Relaxed surfaces of GaMgCl3 (R-3c)

Miller indices refer to the conventional cell with roughly a = 6.9 Å, c = 17.3 Å. A slab's termination, or an adsorbate's site, needn't be the most stable one. Unless it was free, the lattice is the bulk crystal's, which may come from another functional.

A (01-12) slab (18 Cl, 6 Ga and 6 Mg atoms), relaxed in r2SCAN with the first 10 atoms held:
30
Lattice="6.8955 0 0 0 6.9552 0 0 0 26.9119" pbc="T T F"
Ga 3.298 0 12.057
Ga 6.746 3.478 12.057
Cl 3.298 3.975 12.057
Cl 6.746 6.457 12.057
Cl 1.795 1.49 14.155
Cl 5.243 1.988 14.155
Mg 6.716 0 14.505
Mg 3.268 3.478 14.505
Cl 1.293 4.968 14.855
Cl 4.741 5.465 14.855
Cl 6.716 0.493 7.175
Cl 3.268 2.985 7.175
Ga 3.878 0.331 7.345
Ga 0.43 3.146 7.345
Cl 5.478 4.812 9.328
Cl 2.03 5.62 9.328
Mg 3.383 3.537 9.567
Mg 6.831 6.896 9.567
Cl 4.711 1.367 9.864
Cl 1.264 2.111 9.864
Cl 6.564 0.532 16.991
Cl 3.116 2.945 16.991
Ga 0.292 3.922 17.335
Ga 3.74 6.511 17.335
Mg 0.161 0.457 19.307
Mg 3.609 3.021 19.307
Cl 5.016 4.887 19.285
Cl 1.568 5.546 19.285
Cl 4.967 1.253 20.14
Cl 1.519 2.225 20.14

A (10-10) slab (36 Cl, 12 Ga and 12 Mg atoms), relaxed in r2SCAN with the first 20 atoms held:
60
Lattice="6.9552 0 0 0 16.8168 0 0 0 25.5046" pbc="T T F"
Cl 1.49 7.007 11.176
Cl 5.465 15.415 11.176
Cl 0.498 1.401 11.748
Ga 3.478 1.401 11.748
Mg 3.478 5.606 11.748
Ga 3.478 9.81 11.748
Cl 6.457 9.81 11.748
Mg 3.478 14.014 11.748
Cl 5.465 4.204 12.321
Cl 1.49 12.613 12.321
Cl 1.988 4.204 13.183
Cl 4.968 12.613 13.183
Mg 0 2.803 13.756
Ga 0 7.007 13.756
Cl 3.975 7.007 13.756
Mg 0 11.211 13.756
Ga 0 15.415 13.756
Cl 2.98 15.415 13.756
Cl 4.968 1.401 14.329
Cl 1.988 9.81 14.329
Cl 3.473 4.054 6.294
Cl 3.483 12.462 6.294
Ga 3.227 6.432 7.463
Ga 3.728 14.84 7.463
Cl 0.519 6.657 7.873
Cl 6.436 15.065 7.873
Cl 1.228 1.349 8.02
Cl 5.727 9.758 8.02
Mg 3.176 2.606 8.055
Mg 3.78 11.014 8.055
Cl 4.872 1.304 9.003
Cl 2.083 9.712 9.003
Ga 6.767 4.716 9.586
Mg 0.027 8.394 9.636
Ga 0.188 13.124 9.586
Mg 6.929 16.802 9.636
Cl 2.858 4.238 9.762
Cl 4.097 12.647 9.762
Cl 4.969 6.992 10.27
Cl 1.987 15.4 10.27
Cl 1.491 1.417 15.235
Cl 5.464 9.825 15.235
Cl 6.335 4.17 15.743
Cl 0.62 12.578 15.743
Mg 3.504 0.015 15.869
Ga 3.289 3.692 15.919
Mg 3.451 8.423 15.869
Ga 3.666 12.101 15.919
Cl 1.395 7.105 16.501
Cl 5.56 15.513 16.501
Mg 6.653 5.802 17.449
Mg 0.302 14.211 17.449
Cl 4.706 7.059 17.484
Cl 2.25 15.467 17.484
Cl 3.997 1.751 17.632
Cl 2.958 10.16 17.632
Ga 6.705 1.977 18.041
Ga 0.251 10.385 18.041
Cl 6.95 4.355 19.21
Cl 0.005 12.763 19.21

A (01-12) slab (18 Cl, 6 Ga and 6 Mg atoms), relaxed in r2SCAN with the first 14 atoms held:
30
Lattice="6.8955 0 0 0 6.9552 0 0 0 29.0098" pbc="T T F"
Ga 3.298 0 12.057
Ga 6.746 3.478 12.057
Cl 3.298 3.975 12.057
Cl 6.746 6.457 12.057
Cl 1.795 1.49 14.155
Cl 5.243 1.988 14.155
Mg 6.716 0 14.505
Mg 3.268 3.478 14.505
Cl 1.293 4.968 14.855
Cl 4.741 5.465 14.855
Ga 3.238 0 16.953
Cl 6.686 0.498 16.953
Cl 3.238 2.98 16.953
Ga 6.686 3.478 16.953
Cl 6.657 0.324 7.135
Ga 4.26 6.706 7.248
Cl 5.241 4.823 9.097
Cl 1.898 5.4 9.267
Mg 6.861 6.887 9.503
Mg 3.284 3.46 9.745
Cl 4.69 1.396 9.769
Cl 1.345 1.96 9.959
Cl 5.19 4.995 19.051
Cl 1.845 5.559 19.241
Mg 3.251 3.495 19.265
Mg 6.57 0.068 19.507
Cl 4.637 1.555 19.743
Cl 1.295 2.132 19.913
Ga 2.276 0.249 21.762
Cl 6.774 6.631 21.875

A (02-21) slab (24 Cl, 8 Ga and 8 Mg atoms), relaxed in r2SCAN with the first 15 atoms held:
40
Lattice="6.9552 0 0 -3.4776 11.3895 0 0 0 25.7538" pbc="T T F"
Mg 0 2.051 10.866
Cl 4.968 0.571 11.182
Ga 0 6.189 11.607
Cl 3.975 6.189 11.607
Cl 1.49 0.419 12.031
Mg 0 10.328 12.348
Cl 1.988 8.847 12.665
Cl -0.498 3.077 13.089
Ga 3.478 3.077 13.089
Cl -1.49 8.695 13.513
Mg 3.478 7.215 13.83
Cl 1.49 5.734 14.147
Cl 0.498 11.353 14.571
Ga 3.478 11.353 14.571
Cl 4.968 5.582 14.996
Cl 1.11 9.8 7.221
Cl 3.111 3.829 7.282
Ga 0.464 4.176 7.312
Cl -2.027 6.867 7.854
Mg -0.098 8.154 8.272
Cl 0.38 1.018 8.632
Ga 3.192 1.416 8.688
Cl 1.459 6.403 8.772
Mg 3.651 5.223 9.296
Ga 2.89 9.967 9.461
Cl 5.694 3.872 9.709
Cl -0.697 9.166 10.277
Cl 2.134 3.435 10.483
Mg 0.02 4.051 15.482
Cl 2.099 2.705 15.765
Ga -0.205 7.657 16.038
Cl 2.916 8.269 16.062
Cl 5.561 2.376 16.568
Mg 3.56 0.961 16.69
Cl -2.056 11.11 17.338
Cl 0.464 5.461 17.472
Ga 3.218 5.829 17.891
Mg 3.165 9.678 18.006
Cl 1.176 10.873 18.288
Cl 3.386 7.932 19.496

A (01-15) slab (24 Cl, 8 Ga and 8 Mg atoms), relaxed in r2SCAN with the first 15 atoms held:
40
Lattice="6.9552 0 0 3.4776 11.4979 0 0 0 25.8561" pbc="T T F"
Mg 6.955 8.199 10.831
Cl 8.445 10.135 11.355
Cl 2.98 4.009 11.565
Ga 6.955 4.009 11.565
Cl 4.968 9.382 11.775
Mg 3.478 11.318 12.299
Cl 5.465 1.756 12.823
Ga 3.478 7.129 13.033
Cl 7.453 7.129 13.033
Cl 1.988 1.004 13.243
Mg 3.478 2.94 13.767
Cl 4.968 4.876 14.291
Ga 6.955 10.248 14.501
Cl 9.935 10.248 14.501
Cl 1.49 4.123 14.712
Cl 0.266 0.382 6.664
Cl 4.024 6.383 7.178
Ga 6.552 6.68 7.413
Mg 6.991 2.115 8.138
Cl 1.488 3.936 8.307
Ga 3.689 9.676 8.361
Cl 6.396 9.179 8.602
Cl 4.893 3.066 8.665
Mg 3.464 5.189 9.203
Cl 9.027 7.035 10.035
Cl 0.518 0.842 10.119
Cl 5.557 6.153 10.282
Ga 3.561 1.08 10.525
Mg 6.981 6.126 15.362
Cl 3.946 1.84 15.989
Cl 5.537 8.036 15.966
Ga 7.074 2.408 16.216
Cl 9.105 7.169 16.198
Mg 3.457 9.205 16.594
Cl 6.505 4.7 17.407
Cl 4.937 11.001 17.613
Ga 3.783 4.244 17.769
Mg 3.605 0.406 17.927
Cl 8.578 10.122 17.933
Cl 3.953 2.153 19.402
